Relaxed point defects in Cd5BeTe11K12 (P1)

Each is one defect in a periodic cell, named by the atoms that it adds and removes. Nearby atoms may have rearranged, and its site needn't be the most stable one. Unless it was free, the lattice is the bulk crystal's, which may come from another functional.

One Cd vacancy (Be3Cd14K36Te33), relaxed in r2SCAN+rVV10:
86
Lattice="-14.0675 -0.238 0.0563 20.7326 -5.8533 13.4615 -21.1116 13.4856 7.0083" pbc="T T T"
K -8.973 0.325 1.066
K -2.032 0.788 1.776
Te -5.532 0.56 1.959
Cd -7.074 2.797 2.812
Te -19.523 4.745 3.774
K -15.961 4.662 3.879
Cd -7.265 -0.58 3.963
K -9.029 5.259 4.315
Te -12.406 5.105 4.527
Te -8.913 1.632 4.671
K -12.356 1.67 4.666
Cd -14.162 7.155 5.339
Te -1.614 1.825 5.41
K -2.324 -1.701 5.479
K -5.113 1.823 5.525
K -23.392 9.14 5.616
Te -5.692 -1.677 6.016
Te -26.754 9.288 6.2
Te 1.284 -0.985 6.427
Te -19.71 10.006 6.619
K 4.809 -1.346 6.694
K -16.22 9.587 6.875
Be -0.582 0.466 7.001
K -19.084 5.973 7.037
Be -21.67 11.307 7.152
Cd -13.367 3.617 7.307
Te -15.635 6.038 7.449
Te -8.706 6.57 7.5
K -9.408 2.896 7.937
K -12.133 6.717 8.064
Cd -0.175 -2.505 8.34
Cd -21.161 8.442 8.506
Te -5.77 3.087 8.711
K -2.315 3.247 8.82
Te -1.745 -0.196 9.012
K -5.368 -0.472 9.273
Te -22.702 10.752 9.256
K -26.302 10.451 9.469
Cd -7.265 5.314 9.607
Te 5.056 0.007 9.852
K 1.64 0.063 9.978
Te -15.868 10.924 10.073
K -19.305 10.804 10.296
Te 1.337 -3.712 10.396
K 4.941 -3.79 10.615
Te -19.634 7.235 10.572
K -16.054 7.193 10.744
Cd -7.468 1.978 10.758
K 11.836 -3.097 10.966
K -12.628 4.123 11.138
Te 8.494 -3.194 11.168
K -9.131 7.817 11.16
Te -12.509 7.623 11.407
Te -9.1 4.212 11.493
Cd 6.657 -1.215 11.943
Cd -14.256 9.696 12.173
K -2.499 0.788 12.312
Te -1.825 4.375 12.253
K -5.323 4.358 12.354
Te -5.873 0.906 12.823
Te 1.098 1.579 13.224
K 4.623 1.277 13.498
K 1.715 -2.385 13.646
Be -0.765 3.007 13.807
K -19.222 8.47 13.899
Te 5.077 -2.163 14.04
Cd -13.446 6.047 14.111
Te 12.129 -1.86 14.187
Te -15.781 8.606 14.256
Te -8.835 9.115 14.322
K 8.6 -1.829 14.589
K -9.584 5.456 14.752
K -12.27 9.228 14.906
Cd -0.316 0.051 15.161
Te -5.929 5.609 15.557
K -2.451 5.789 15.609
Te -1.928 2.326 15.819
K -5.538 2.037 16.068
Cd -7.41 7.861 16.438
Te 4.9 2.503 16.757
K 1.459 2.728 16.752
Cd -7.627 4.505 17.583
K -12.822 6.841 18.109
Te -9.262 6.736 18.306
Te -2.026 6.773 19.052
K -5.475 6.901 19.18
